Relaxed surfaces of Ru2PtPd (P2/m)

Miller indices refer to the conventional cell with roughly a = 4.7 Å, b = 2.7 Å, c = 9.1 Å, beta = 99.9°. A slab's termination, or an adsorbate's site, needn't be the most stable one. Unless it was free, the lattice is the bulk crystal's, which may come from another functional.

A (001) slab (2 Pd, 2 Pt and 4 Ru atoms), relaxed in RPBE:
8
Lattice="2.7506 0 0 0 4.7676 0 0 0 21.1251" pbc="T T F"
Pt 0 0.004 7.249
Pd 1.375 2.387 7.197
Ru 1.375 0.788 9.545
Ru 0 3.185 9.556
Ru 0 1.583 11.569
Ru 1.375 3.979 11.58
Pd 1.375 2.38 13.929
Pt 0 4.763 13.876

A (001) slab with H added as an adsorbate (1 H, 4 Pd, 4 Pt and 8 Ru atoms), relaxed in RPBE with the first 8 atoms held:
17
Lattice="-5.5011 0 0 -2.7506 -4.7676 0 0 0 21.1251" pbc="T T F"
Pd -4.126 -2.38 5.947
Pd -1.375 -2.38 5.947
Pt -5.501 -4.763 5.999
Pt -2.751 -4.763 5.999
Ru -6.876 -3.979 8.295
Ru -4.126 -3.979 8.295
Ru -5.501 -1.583 8.306
Ru -2.751 -1.583 8.306
Ru -5.505 -3.177 10.31
Ru -2.746 -3.177 10.31
Ru -4.126 -0.795 10.32
Ru -1.375 -0.792 10.321
Pt -8.218 -4.764 12.669
Pt -5.535 -4.764 12.669
Pd -4.126 -2.361 12.698
Pd -1.375 -2.366 12.682
H -4.126 -4.138 13.594

A (001) slab with H added as an adsorbate (1 H, 4 Pd, 4 Pt and 8 Ru atoms), relaxed in RPBE with the first 8 atoms held:
17
Lattice="-5.5011 0 0 -2.7506 -4.7676 0 0 0 21.1251" pbc="T T F"
Pd -4.126 -2.38 5.947
Pd -1.375 -2.38 5.947
Pt -5.501 -4.763 5.999
Pt -2.751 -4.763 5.999
Ru -6.876 -3.979 8.295
Ru -4.126 -3.979 8.295
Ru -5.501 -1.583 8.306
Ru -2.751 -1.583 8.306
Ru -5.493 -3.176 10.31
Ru -2.758 -3.176 10.31
Ru -4.126 -0.808 10.319
Ru -1.375 -0.788 10.317
Pt -8.216 -4.758 12.673
Pt -5.536 -4.758 12.673
Pd -6.876 -2.392 12.706
Pd -4.126 -2.389 12.668
H -1.375 -0.549 13.609

A (001) slab with H added as an adsorbate (1 H, 4 Pd, 4 Pt and 8 Ru atoms), relaxed in RPBE with the first 8 atoms held:
17
Lattice="-5.5011 0 0 -2.7506 -4.7676 0 0 0 21.1251" pbc="T T F"
Pd -4.126 -2.38 5.947
Pd -1.375 -2.38 5.947
Pt -5.501 -4.763 5.999
Pt -2.751 -4.763 5.999
Ru -6.876 -3.979 8.295
Ru -4.126 -3.979 8.295
Ru -5.501 -1.583 8.306
Ru -2.751 -1.583 8.306
Ru -2.751 -3.183 10.312
Ru -5.501 -3.145 10.319
Ru -4.163 -0.804 10.328
Ru -1.338 -0.804 10.328
Pt -5.501 -0.002 12.62
Pd -6.876 -2.386 12.68
Pd -4.126 -2.386 12.68
Pt -2.751 -0.004 12.669
H -5.501 -4.711 14.241

A (001) slab with CO added as an adsorbate (1 C, 1 O, 4 Pd, 4 Pt and 8 Ru atoms), relaxed in RPBE with the first 8 atoms held:
18
Lattice="-5.5011 0 0 -2.7506 -4.7676 0 0 0 21.1251" pbc="T T F"
Pd -4.126 -2.38 5.947
Pd -1.375 -2.38 5.947
Pt -5.501 -4.763 5.999
Pt -2.751 -4.763 5.999
Ru -6.876 -3.979 8.295
Ru -4.126 -3.979 8.295
Ru -5.501 -1.583 8.306
Ru -2.751 -1.583 8.306
Ru -5.501 -3.175 10.321
Ru -2.751 -3.184 10.31
Ru -4.137 -0.784 10.338
Ru -1.364 -0.784 10.338
Pt -5.501 -0.017 12.602
Pd -6.877 -2.405 12.652
Pd -4.126 -2.405 12.652
Pt -2.751 -0.026 12.791
C -5.501 -4.753 14.667
O -5.501 -4.737 15.825

A (001) slab with CO added as an adsorbate (1 C, 1 O, 4 Pd, 4 Pt and 8 Ru atoms), relaxed in RPBE with the first 8 atoms held:
18
Lattice="-5.5011 0 0 -2.7506 -4.7676 0 0 0 21.1251" pbc="T T F"
Pd -4.126 -2.38 5.947
Pd -1.375 -2.38 5.947
Pt -5.501 -4.763 5.999
Pt -2.751 -4.763 5.999
Ru -6.876 -3.979 8.295
Ru -4.126 -3.979 8.295
Ru -5.501 -1.583 8.306
Ru -2.751 -1.583 8.306
Ru -5.486 -3.168 10.314
Ru -2.765 -3.167 10.313
Ru -4.125 -0.829 10.321
Ru -1.375 -0.799 10.315
Pd -4.125 -2.38 12.645
Pt -8.217 -4.751 12.706
Pt -5.533 -4.751 12.707
Pd -6.875 -2.384 12.727
C -1.373 -0.533 14.089
O -1.375 -0.668 15.269
